Relaxed crystal structures

LiTi3Te6 (P-31m), relaxed in LDA:
{"group": "P-31m", "cell": {"a": 6.435, "c": 6.661}, "sites": [["Li", "1a", 0, 0, 0], ["Ti", "1b", 0, 0, 0.5], ["Ti", "2d", "1/3", "2/3", 0.5], ["Te", "6k", 0.3394, 0, 0.2463]]}
